Relaxed structures from a DFT study of interstitial H in amorphous In-Ga-Zn oxide (In:Ga:Zn = 4:2:3)

They can include metastable forms and reference structures, such as a clean host or a free molecule. Learned potentials proposed many of the starting structures, and made any amorphous part.

A periodic cell (Ga16HIn32O96Zn24, charge +1), relaxed in r2SCAN:
169
Lattice="12.9054 0 0 0 12.9054 0 0 0 12.9054" pbc="T T T"
O 9.449 1.635 0.082
O 11.171 4.027 0.083
Ga 11.375 5.865 0.103
O 11.175 8.896 0.101
O 8.614 10.461 0.341
O 0.234 6.546 0.447
O 2.538 4.277 0.617
In 8.998 8.291 0.702
In 6.389 10.434 0.749
O 6.636 1.029 0.87
In 11.297 1.095 0.885
O 5.141 6.225 0.923
In 0.277 8.705 0.857
O 0.517 1.231 1.084
Zn 6.248 2.936 1.143
O 9.941 6.466 1.101
O 6.94 8.365 1.085
O 3.423 1.81 1.328
O 2.322 8.992 1.35
In 10.593 10.627 1.368
O 4.592 11.785 1.421
Ga 3.123 12.894 1.392
Zn 8.36 0.551 1.5
Zn 1.612 2.855 1.507
O 7.962 3.849 1.485
Zn 3.884 5.007 1.9
O 10.029 12.533 2.01
O 12.595 10.346 2.096
In 6.285 6.981 2.487
O 5.221 3.755 2.612
Zn 0.832 6.083 2.567
O 9.631 9.12 2.626
O 7.003 11.236 2.631
O 12.012 5.373 2.724
O 2.709 6.186 2.905
O 11.498 1.76 3.019
Ga 8.452 3.295 3.103
Zn 2.502 8.316 3.088
Ga 5.406 12.006 3.093
Zn 4.205 2.103 3.171
In 10.133 6.261 3.201
O 2.428 12.87 3.157
In 0.59 0.966 3.428
O 8.552 1.432 3.362
O 1.118 3.092 3.367
O 8.083 6.469 3.434
O 0.519 7.91 3.448
O 5.492 0.758 3.841
In 11.934 3.653 3.846
In 8.116 9.888 3.81
Ga 12.874 10.473 3.881
In 10.233 0.22 4.01
O 9.836 4.172 3.967
O 6.333 8.632 3.967
O 4.298 10.962 4.133
O 12.266 12.226 4.175
O 5.431 5.997 4.366
O 7.261 3.392 4.586
Zn 7.07 1.371 4.672
Ga 5.477 4.123 4.667
O 3.869 3.136 4.791
Zn 3.48 6.317 4.755
Ga 2.896 12.002 4.758
O 3.229 8.277 4.874
O 9.076 11.494 4.917
Ga 12.472 7.762 5.018
O 11.81 9.5 5.034
O 1.45 10.78 5.087
O 10.994 6.676 5.151
In 7.239 7.107 5.239
In 4.984 9.4 5.366
O 1.165 1.19 5.489
In 1.903 3.379 5.494
O 12.753 3.908 5.735
Zn 8.841 4.043 5.705
O 8.517 8.799 5.753
O 10.822 0.723 5.944
O 2.494 5.395 6.083
In 10.161 10.112 6.234
In 12.643 12.595 6.282
O 3.511 12.69 6.319
O 8.32 5.738 6.44
O 6.366 10.824 6.359
In 2.107 9.279 6.511
Zn 7.849 12.073 6.477
O 7.913 1.147 6.599
O 5.801 4.11 6.61
O 0.639 7.728 6.602
O 9.977 3.225 6.997
In 9.998 6.756 7.032
O 6.233 7.66 7.028
O 3.952 9.837 7.121
Ga 9.753 1.432 7.214
Zn 2.362 1.022 7.27
Zn 4.74 11.619 7.341
Ga 1.667 6.295 7.438
O 11.584 11.116 7.45
Zn 6.915 2.615 7.506
O 2.522 2.993 7.642
In 11.904 3.836 7.591
O 10.542 8.544 7.663
In 7.301 9.401 7.662
Zn 4.314 3.649 7.833
O 8.777 10.935 7.813
In 6.672 5.686 7.931
O 0.729 0.034 8.021
O 0.582 5.168 8.417
O 10.863 5.516 8.541
In 12.259 9.278 8.462
O 1.338 9.899 8.462
O 2.777 7.141 8.65
O 10.358 0.751 8.82
O 5.46 2.201 8.769
O 7.768 3.923 8.767
Zn 10.264 11.574 8.988
O 3.006 0.602 9.13
O 8.15 6.753 9.12
O 5.458 11.979 9.083
O 12.597 2.651 9.161
O 5.182 4.92 9.173
Zn 12.373 0.739 9.386
In 1.985 11.747 9.355
Ga 4.753 0.689 9.566
In 1.611 3.335 9.573
Ga 12.302 5.992 9.772
O 0.019 7.708 9.794
O 6.889 9.474 9.784
In 9.237 5.066 9.959
Zn 3.908 6.09 9.964
In 2.014 8.533 10.103
O 11.202 10.004 10.143
In 6.47 3.386 10.374
O 10.172 3.275 10.509
Ga 7.34 7.751 10.454
O 3.214 10.362 10.454
Zn 5.213 10.583 10.481
O 2.962 4.436 10.72
O 0.448 12.382 10.663
In 9.482 1.291 10.81
O 7.415 1.522 10.827
O 9.596 12.107 10.801
O 0.148 4.684 10.982
Zn 10.822 8.332 11.112
O 10.896 6.331 11.162
O 5.9 6.902 11.158
In 8.325 10.576 11.168
Ga 11.824 3.298 11.346
O 4.722 1.066 11.394
O 1.782 2.108 11.419
O 8.774 8.424 11.423
Zn 12.468 10.773 11.428
O 2.99 7.172 11.49
O 7.955 4.675 11.617
O 11.985 1.495 11.691
O 6.528 11.607 11.797
O 0.994 9.526 11.873
Ga 6.381 0.551 12.034
Ga 0.89 0.65 12.111
In 1.745 5.592 12.127
H 10.706 12.033 12.057
In 3.596 2.781 12.172
O 5.506 3.639 12.293
Zn 6.362 5.454 12.447
Zn 4.671 7.683 12.528
O 4.833 9.584 12.461
In 2.865 10.303 12.667
O 11.445 11.904 12.719
Zn 9.178 3.661 12.883
O 2.153 12.272 12.884

A periodic cell (Ga16HIn32O96Zn24, charge +1), relaxed in HSE06:
169
Lattice="12.9054 0 0 0 12.9054 0 0 0 12.9054" pbc="T T T"
O 9.491 1.633 0.071
O 11.158 4.063 0.075
Ga 11.367 5.896 0.089
O 11.17 8.917 0.099
O 8.598 10.473 0.342
O 0.228 6.559 0.442
O 2.534 4.278 0.607
In 8.993 8.314 0.716
In 0.264 8.723 0.847
In 6.375 10.431 0.76
O 6.659 1.04 0.859
In 11.323 1.075 0.881
O 5.166 6.238 0.943
O 0.525 1.225 1.078
Zn 6.249 2.945 1.141
O 9.961 6.506 1.118
O 6.948 8.378 1.111
O 3.422 1.811 1.328
O 2.291 9.013 1.344
In 10.582 10.639 1.366
O 4.602 11.816 1.429
Ga 3.119 12.897 1.396
Zn 8.39 0.587 1.488
Zn 1.628 2.848 1.521
O 7.977 3.829 1.497
Zn 3.89 5.02 1.891
O 10.053 12.545 2.012
O 12.572 10.344 2.101
In 6.307 6.986 2.501
O 5.219 3.755 2.615
Zn 0.818 6.093 2.555
O 9.615 9.164 2.615
O 6.982 11.209 2.641
O 12.012 5.35 2.742
O 2.703 6.187 2.899
O 11.519 1.752 3.023
Ga 8.458 3.288 3.117
Zn 2.482 8.304 3.075
Ga 5.411 12.024 3.091
Zn 4.217 2.11 3.182
In 10.137 6.227 3.203
O 2.419 12.875 3.161
O 8.569 1.43 3.369
O 1.125 3.078 3.378
O 0.506 7.901 3.441
In 0.596 0.968 3.453
O 8.098 6.484 3.452
O 5.505 0.764 3.848
In 8.113 9.89 3.813
In 11.947 3.639 3.853
Ga 12.863 10.479 3.881
In 10.242 0.216 4.008
O 9.845 4.158 3.971
O 6.339 8.621 3.986
O 4.302 10.976 4.12
O 12.276 12.231 4.199
O 5.446 5.996 4.373
O 7.268 3.393 4.591
Zn 7.084 1.377 4.676
Ga 5.483 4.129 4.677
Zn 3.479 6.321 4.747
Ga 2.887 11.986 4.748
O 3.87 3.155 4.796
O 3.239 8.281 4.855
O 9.084 11.491 4.913
Ga 12.469 7.766 5.012
O 11.805 9.498 5.024
O 10.996 6.677 5.144
O 1.463 10.746 5.051
In 7.248 7.112 5.256
In 4.974 9.421 5.331
O 1.145 1.199 5.507
In 1.909 3.383 5.508
O 12.757 3.895 5.737
Zn 8.852 4.053 5.71
O 8.509 8.814 5.742
O 10.806 0.725 5.941
O 2.49 5.396 6.081
In 10.159 10.096 6.226
In 12.614 12.617 6.298
O 3.49 12.668 6.309
O 6.358 10.818 6.361
O 8.339 5.748 6.45
In 2.109 9.276 6.491
Zn 7.86 12.054 6.474
O 7.915 1.137 6.61
O 5.817 4.103 6.62
O 0.66 7.727 6.574
O 9.989 3.221 6.998
In 10.025 6.741 7.028
O 6.278 7.636 7.06
O 3.953 9.817 7.088
Ga 9.75 1.435 7.219
Zn 2.349 1.007 7.272
Zn 4.724 11.604 7.339
Ga 1.661 6.297 7.43
O 11.57 11.11 7.431
Zn 6.905 2.597 7.521
In 11.909 3.838 7.586
O 10.576 8.526 7.631
O 2.53 2.987 7.654
In 7.283 9.403 7.657
Zn 4.327 3.646 7.845
O 8.774 10.906 7.803
In 6.691 5.673 7.944
O 0.712 0.015 8.026
O 0.572 5.176 8.408
O 1.335 9.894 8.445
O 10.861 5.507 8.543
In 12.257 9.292 8.458
O 2.765 7.135 8.651
O 10.354 0.747 8.821
O 5.457 2.193 8.79
O 7.767 3.908 8.776
Zn 10.245 11.566 8.979
O 3.008 0.551 9.112
O 12.613 2.657 9.132
O 5.442 11.973 9.084
O 5.197 4.921 9.183
O 8.154 6.722 9.155
Zn 12.38 0.756 9.396
In 1.965 11.73 9.358
Ga 4.741 0.679 9.572
In 1.603 3.345 9.568
Ga 12.297 5.999 9.766
O 0.021 7.71 9.764
O 6.896 9.47 9.78
Zn 3.891 6.078 9.949
In 9.236 5.042 9.959
In 2.005 8.523 10.095
O 11.208 10.01 10.127
In 6.476 3.372 10.38
O 10.179 3.263 10.51
Ga 7.35 7.755 10.456
O 3.195 10.343 10.452
Zn 5.201 10.581 10.481
O 2.943 4.439 10.714
O 0.456 12.388 10.673
In 9.475 1.285 10.806
O 7.419 1.519 10.841
O 9.568 12.103 10.791
O 0.14 4.692 10.979
Zn 10.8 8.351 11.114
O 10.901 6.35 11.155
O 5.915 6.921 11.176
In 8.3 10.587 11.183
O 4.726 1.076 11.392
O 1.813 2.101 11.395
Ga 11.815 3.312 11.366
O 8.764 8.446 11.438
Zn 12.46 10.784 11.425
O 2.974 7.165 11.488
O 7.956 4.656 11.612
O 12.018 1.516 11.697
O 6.511 11.602 11.809
O 0.982 9.526 11.863
Ga 6.373 0.548 12.038
H 10.681 12.029 12.049
Ga 0.914 0.662 12.107
In 1.737 5.59 12.126
In 3.597 2.789 12.17
O 5.5 3.642 12.283
Zn 6.358 5.457 12.433
Zn 4.665 7.683 12.526
O 4.81 9.591 12.488
In 2.842 10.297 12.657
O 11.419 11.908 12.706
Zn 9.18 3.656 12.887
O 2.162 12.267 12.887

A periodic cell (Ga16In32O96Zn24), relaxed in r2SCAN:
168
Lattice="12.9054 0 0 0 12.9054 0 0 0 12.9054" pbc="T T T"
O 9.46 1.63 0.108
O 11.153 4.058 0.108
Ga 11.364 5.89 0.111
O 11.176 8.907 0.071
O 11.823 11.968 0.083
O 8.632 10.479 0.345
O 0.232 6.553 0.436
O 2.553 4.284 0.612
In 9.026 8.336 0.717
In 6.395 10.445 0.75
In 0.292 8.719 0.781
O 6.631 1.033 0.87
In 11.305 0.968 0.865
O 5.154 6.237 0.927
O 0.545 1.286 1.098
Zn 6.239 2.938 1.137
O 9.944 6.496 1.118
O 6.96 8.384 1.099
O 3.45 1.82 1.331
O 2.336 8.96 1.321
In 10.682 10.681 1.313
Ga 3.138 0.001 1.385
O 4.604 11.795 1.427
Zn 8.35 0.552 1.507
Zn 1.621 2.876 1.505
O 7.951 3.858 1.483
Zn 3.897 5.012 1.894
O 9.961 12.5 2.041
O 12.613 10.199 2.168
In 6.303 6.992 2.486
O 5.229 3.765 2.618
Zn 0.835 6.082 2.591
O 9.674 9.155 2.622
O 6.997 11.235 2.641
O 12.013 5.372 2.725
O 2.721 6.179 2.901
O 11.498 1.733 3.014
Ga 8.45 3.301 3.097
Zn 2.487 8.312 3.077
Ga 5.406 12.014 3.099
O 2.435 12.87 3.149
Zn 4.212 2.111 3.173
In 10.146 6.275 3.213
In 0.589 0.957 3.397
O 8.551 1.445 3.372
O 1.125 3.099 3.37
O 8.092 6.475 3.446
O 0.562 7.843 3.542
O 5.498 0.766 3.848
In 11.932 3.634 3.823
In 8.143 9.893 3.789
Ga 12.879 10.437 3.921
In 10.232 0.212 4.008
O 9.839 4.176 3.955
O 6.344 8.64 3.968
O 4.286 10.976 4.131
O 12.269 12.199 4.162
O 5.434 6.006 4.37
O 7.262 3.406 4.587
Zn 7.075 1.382 4.679
Ga 5.479 4.133 4.671
O 3.874 3.142 4.792
Zn 3.474 6.325 4.754
Ga 2.888 12.023 4.764
O 3.234 8.286 4.867
O 9.08 11.489 4.923
Ga 12.481 7.728 5.074
O 11.833 9.473 5.095
O 1.454 10.791 5.12
O 10.988 6.66 5.183
In 7.234 7.112 5.246
In 4.982 9.416 5.348
O 1.179 1.172 5.463
In 1.903 3.376 5.489
O 12.755 3.908 5.715
Zn 8.847 4.057 5.693
O 8.522 8.788 5.754
O 10.833 0.727 5.935
O 2.504 5.396 6.093
In 10.16 10.098 6.241
In 12.65 12.587 6.267
O 3.534 12.708 6.314
O 8.312 5.738 6.445
O 6.36 10.83 6.35
In 2.112 9.274 6.522
Zn 7.85 12.075 6.464
O 7.921 1.151 6.598
O 5.801 4.109 6.616
O 0.653 7.718 6.647
O 9.981 3.236 6.979
O 6.234 7.655 7.041
In 9.977 6.763 7.059
O 3.962 9.836 7.117
Ga 9.768 1.443 7.208
Zn 2.367 1.018 7.271
Zn 4.739 11.62 7.341
Zn 6.926 2.617 7.508
Ga 1.682 6.287 7.458
O 11.577 11.123 7.453
O 2.526 2.987 7.639
In 11.91 3.844 7.572
O 10.549 8.543 7.687
In 7.286 9.407 7.662
Zn 4.316 3.643 7.842
O 8.769 10.924 7.783
In 6.671 5.683 7.94
O 0.753 0.013 7.995
O 0.583 5.166 8.422
O 10.861 5.508 8.545
In 12.258 9.299 8.49
O 1.341 9.897 8.467
O 2.783 7.142 8.671
O 10.388 0.777 8.802
O 5.472 2.196 8.77
O 7.769 3.924 8.77
Zn 10.249 11.594 8.953
O 3.011 0.601 9.134
O 12.617 2.632 9.094
O 8.155 6.745 9.129
O 5.466 11.977 9.078
O 5.181 4.913 9.183
Zn 12.382 0.736 9.361
In 1.979 11.746 9.375
Ga 4.759 0.683 9.563
In 1.604 3.292 9.586
Ga 12.3 5.982 9.772
O 0.01 7.7 9.806
O 6.883 9.466 9.781
In 9.242 5.055 9.971
Zn 3.906 6.082 9.974
In 1.999 8.54 10.12
O 11.189 10.01 10.155
In 6.483 3.37 10.386
O 3.232 10.361 10.446
O 10.175 3.271 10.528
Ga 7.341 7.752 10.459
Zn 5.227 10.582 10.484
O 0.433 12.401 10.633
O 2.95 4.419 10.714
O 9.516 12.103 10.677
In 9.541 1.249 10.85
O 7.454 1.535 10.852
O 0.14 4.665 10.981
Zn 10.824 8.33 11.095
O 10.891 6.329 11.162
O 5.895 6.907 11.161
In 8.349 10.575 11.179
O 4.746 1.072 11.387
O 1.763 2.073 11.436
Ga 11.806 3.31 11.402
O 8.771 8.421 11.431
O 2.983 7.163 11.497
Zn 12.311 10.902 11.485
O 7.95 4.67 11.623
O 11.963 1.506 11.677
O 0.976 9.582 11.83
O 6.529 11.605 11.801
Ga 6.406 0.551 12.028
Ga 0.833 0.603 12.148
In 1.736 5.58 12.123
In 3.584 2.759 12.166
O 5.491 3.643 12.293
Zn 6.359 5.455 12.445
Zn 4.659 7.689 12.534
O 4.83 9.588 12.47
In 2.853 10.313 12.652
Zn 9.174 3.637 12.889
O 2.188 12.288 12.87

A periodic cell (Ga16In32O96Zn24), relaxed in HSE06:
168
Lattice="12.9054 0 0 0 12.9054 0 0 0 12.9054" pbc="T T T"
O 9.505 1.627 0.092
O 11.141 4.092 0.096
Ga 11.356 5.92 0.095
O 11.169 8.916 0.073
O 11.779 11.955 0.071
O 8.611 10.489 0.344
O 0.225 6.565 0.433
O 2.546 4.285 0.602
In 9.021 8.355 0.729
In 0.276 8.737 0.781
In 6.382 10.439 0.76
In 11.334 0.947 0.855
O 6.655 1.043 0.859
O 5.177 6.247 0.948
O 0.553 1.278 1.088
Zn 6.242 2.945 1.136
O 9.962 6.531 1.135
O 6.968 8.391 1.121
O 3.448 1.821 1.332
O 2.304 8.985 1.32
In 10.665 10.688 1.315
Ga 3.131 0.004 1.39
O 4.612 11.827 1.433
Zn 8.383 0.587 1.494
Zn 1.634 2.867 1.52
O 7.967 3.835 1.495
Zn 3.902 5.022 1.887
O 9.98 12.515 2.045
O 12.588 10.204 2.172
In 6.324 6.996 2.501
O 5.227 3.762 2.619
Zn 0.821 6.089 2.578
O 9.655 9.199 2.608
O 12.013 5.346 2.743
O 6.975 11.205 2.65
O 2.714 6.177 2.898
O 11.521 1.726 3.021
Ga 8.456 3.294 3.112
Zn 2.47 8.301 3.068
Ga 5.411 12.03 3.095
Zn 4.225 2.115 3.184
In 10.149 6.235 3.214
O 2.425 12.875 3.154
In 0.594 0.961 3.422
O 8.566 1.444 3.381
O 1.133 3.084 3.382
O 8.106 6.487 3.461
O 0.547 7.838 3.528
In 11.946 3.619 3.833
In 8.14 9.895 3.794
O 5.511 0.769 3.856
Ga 12.869 10.446 3.921
In 10.241 0.209 4.006
O 9.848 4.161 3.961
O 6.349 8.628 3.985
O 4.291 10.986 4.116
O 12.28 12.207 4.189
O 5.448 6.003 4.378
O 7.268 3.407 4.592
Zn 7.089 1.388 4.683
Ga 5.485 4.137 4.681
Zn 3.474 6.326 4.747
O 3.875 3.159 4.798
Ga 2.881 12.002 4.753
O 3.244 8.287 4.851
O 9.087 11.486 4.92
Ga 12.479 7.734 5.064
O 11.827 9.472 5.084
O 1.469 10.755 5.082
O 10.99 6.662 5.173
In 7.246 7.117 5.26
In 4.973 9.432 5.316
O 1.156 1.187 5.483
In 1.909 3.378 5.503
O 12.759 3.898 5.72
Zn 8.857 4.066 5.699
O 8.516 8.802 5.739
O 10.816 0.731 5.931
O 2.502 5.394 6.093
In 10.158 10.083 6.233
In 12.62 12.613 6.284
O 3.512 12.688 6.301
O 6.353 10.821 6.351
O 8.332 5.749 6.456
In 2.114 9.271 6.503
Zn 7.861 12.055 6.462
O 7.924 1.141 6.611
O 5.818 4.102 6.625
O 0.675 7.717 6.614
O 9.992 3.232 6.982
In 10.007 6.748 7.052
O 6.278 7.632 7.068
O 3.961 9.818 7.084
Ga 9.765 1.446 7.214
Zn 2.352 1.002 7.272
Zn 4.724 11.607 7.337
Ga 1.677 6.292 7.45
O 11.564 11.117 7.434
Zn 6.917 2.598 7.527
In 11.915 3.847 7.569
O 2.536 2.981 7.653
O 10.58 8.526 7.656
In 7.267 9.408 7.658
O 8.766 10.891 7.772
Zn 4.329 3.642 7.853
In 6.691 5.67 7.954
O 0.734 12.901 8.001
O 0.573 5.177 8.414
O 10.858 5.5 8.546
In 12.254 9.315 8.487
O 1.338 9.891 8.452
O 2.771 7.138 8.673
O 10.389 0.774 8.804
O 5.469 2.19 8.792
O 7.769 3.91 8.78
Zn 10.229 11.585 8.944
O 3.017 0.544 9.111
O 12.636 2.64 9.068
O 5.455 11.973 9.076
O 5.196 4.918 9.19
O 8.156 6.716 9.165
Zn 12.39 0.754 9.376
In 1.961 11.727 9.375
Ga 4.749 0.674 9.569
In 1.599 3.314 9.579
Ga 12.294 5.992 9.767
O 0.011 7.705 9.776
O 6.884 9.461 9.775
In 9.24 5.034 9.972
Zn 3.892 6.075 9.962
In 1.988 8.53 10.114
O 11.196 10.023 10.142
In 6.489 3.36 10.393
O 3.214 10.343 10.445
O 10.18 3.258 10.527
Ga 7.347 7.756 10.461
Zn 5.214 10.581 10.479
O 9.464 12.106 10.649
O 0.449 12.407 10.644
O 2.933 4.428 10.71
In 9.528 1.243 10.843
O 7.453 1.535 10.867
O 0.132 4.677 10.979
Zn 10.803 8.354 11.098
O 10.893 6.348 11.153
O 5.907 6.924 11.18
In 8.321 10.586 11.194
O 4.745 1.082 11.384
O 1.801 2.074 11.406
Ga 11.798 3.322 11.416
O 8.76 8.444 11.441
O 2.967 7.159 11.498
Zn 12.322 10.909 11.484
O 7.952 4.654 11.619
O 12.002 1.525 11.676
O 0.968 9.573 11.826
O 6.508 11.6 11.812
Ga 6.394 0.547 12.033
Ga 0.869 0.626 12.136
In 1.728 5.581 12.124
In 3.587 2.772 12.166
O 5.488 3.647 12.284
Zn 6.357 5.459 12.434
Zn 4.654 7.689 12.534
O 4.806 9.592 12.503
In 2.832 10.307 12.645
Zn 9.178 3.632 12.892
O 2.194 12.282 12.874

A periodic cell (Ga16HIn32O96Zn24, charge +1), relaxed in r2SCAN:
169
Lattice="12.9054 0 0 0 12.9054 0 0 0 12.9054" pbc="T T T"
O 2.122 12.27 0.01
O 9.448 1.634 0.101
O 11.172 4.008 0.09
Ga 11.38 5.843 0.109
O 11.175 8.966 0.078
O 12.036 11.947 0.157
O 8.633 10.471 0.344
O 0.231 6.548 0.442
O 2.556 4.288 0.617
In 8.996 8.295 0.701
In 6.386 10.441 0.743
In 0.279 8.699 0.812
H 12.709 11.656 0.806
O 6.63 1.027 0.874
In 11.309 1.161 0.914
O 5.146 6.234 0.92
O 0.54 1.3 1.118
Zn 6.25 2.939 1.14
O 9.966 6.49 1.105
O 6.943 8.379 1.088
O 3.439 1.818 1.334
O 2.316 8.988 1.336
Ga 3.126 0.001 1.394
In 10.575 10.638 1.362
O 4.59 11.791 1.417
Zn 8.36 0.555 1.493
Zn 1.631 2.892 1.53
O 7.967 3.85 1.481
Zn 3.896 5.016 1.903
O 10.043 12.543 1.975
O 12.61 10.307 2.119
In 6.288 6.986 2.485
O 5.231 3.764 2.615
Zn 0.834 6.086 2.583
O 9.635 9.127 2.623
O 7.002 11.235 2.626
O 12.014 5.374 2.723
O 2.714 6.191 2.905
O 11.497 1.773 3.041
Ga 8.458 3.295 3.098
Zn 2.495 8.317 3.079
Ga 5.406 12.011 3.088
Zn 4.219 2.111 3.173
In 10.137 6.269 3.205
O 2.426 12.87 3.157
In 0.601 0.99 3.432
O 8.561 1.429 3.355
O 1.124 3.123 3.39
O 8.087 6.482 3.432
O 0.529 7.897 3.477
O 5.498 0.759 3.841
In 8.111 9.883 3.805
In 11.935 3.668 3.869
Ga 12.886 10.462 3.902
In 10.239 0.211 3.997
O 9.836 4.179 3.965
O 6.327 8.631 3.964
O 4.294 10.968 4.125
O 12.276 12.223 4.154
O 5.434 6 4.37
O 7.267 3.392 4.583
Zn 7.078 1.371 4.668
Ga 5.483 4.127 4.67
O 3.876 3.139 4.793
Zn 3.481 6.325 4.758
Ga 2.897 12.011 4.76
O 3.225 8.285 4.87
O 9.081 11.491 4.898
Ga 12.475 7.753 5.038
O 11.814 9.493 5.043
O 1.451 10.789 5.108
O 10.995 6.668 5.162
In 7.236 7.106 5.242
In 4.979 9.409 5.356
O 1.172 1.191 5.486
In 1.911 3.388 5.501
Zn 8.842 4.044 5.703
O 8.514 8.8 5.743
O 12.758 3.91 5.756
O 10.825 0.713 5.935
O 2.498 5.403 6.091
In 10.159 10.106 6.229
O 6.364 10.828 6.348
In 12.648 12.586 6.268
O 3.522 12.694 6.318
O 8.32 5.736 6.44
In 2.112 9.275 6.522
Zn 7.851 12.074 6.457
O 7.918 1.147 6.591
O 5.805 4.106 6.613
O 0.639 7.727 6.622
O 9.985 3.225 6.988
In 9.995 6.748 7.045
O 6.239 7.657 7.034
O 3.961 9.835 7.121
Ga 9.758 1.432 7.204
Zn 2.371 1.022 7.267
Zn 4.743 11.618 7.341
O 11.584 11.112 7.447
Zn 6.918 2.61 7.505
Ga 1.668 6.292 7.451
O 2.525 2.991 7.647
In 11.905 3.831 7.606
O 10.543 8.54 7.661
In 7.295 9.406 7.658
Zn 4.319 3.647 7.842
O 8.776 10.934 7.786
In 6.673 5.684 7.936
O 0.739 0.035 8.001
O 0.586 5.159 8.429
In 12.259 9.274 8.463
O 1.336 9.902 8.465
O 10.865 5.508 8.553
O 2.775 7.146 8.66
O 10.372 0.761 8.806
O 5.466 2.195 8.774
O 7.768 3.919 8.765
Zn 10.256 11.581 8.964
O 3.002 0.607 9.136
O 8.158 6.746 9.124
O 5.457 11.977 9.083
O 12.586 2.653 9.195
O 5.183 4.917 9.178
Zn 12.367 0.729 9.348
In 1.975 11.752 9.362
Ga 4.751 0.684 9.568
In 1.616 3.311 9.584
Ga 12.305 5.986 9.782
O 0.015 7.702 9.799
O 6.897 9.475 9.78
In 9.236 5.051 9.962
Zn 3.906 6.089 9.963
In 2.004 8.541 10.113
O 11.191 9.984 10.141
In 6.482 3.368 10.379
O 10.155 3.257 10.534
Ga 7.342 7.753 10.45
O 3.216 10.372 10.454
Zn 5.222 10.58 10.482
O 0.42 12.396 10.637
O 2.961 4.426 10.721
In 9.515 1.24 10.842
O 7.438 1.515 10.843
O 9.622 12.081 10.759
O 0.146 4.68 10.995
Zn 10.816 8.317 11.106
O 10.897 6.325 11.174
O 5.897 6.91 11.154
In 8.354 10.584 11.167
Ga 11.823 3.285 11.336
O 4.726 1.058 11.397
O 1.768 2.09 11.432
O 8.771 8.423 11.43
Zn 12.371 10.832 11.414
O 2.985 7.173 11.492
O 7.948 4.676 11.616
O 11.96 1.484 11.725
O 6.542 11.602 11.8
O 0.974 9.564 11.851
Ga 6.388 0.548 12.035
Ga 0.843 0.637 12.129
In 1.748 5.588 12.126
In 3.59 2.769 12.174
O 5.502 3.634 12.291
Zn 6.35 5.453 12.436
Zn 4.666 7.689 12.524
O 4.829 9.59 12.457
In 2.858 10.312 12.657
Zn 9.17 3.648 12.865
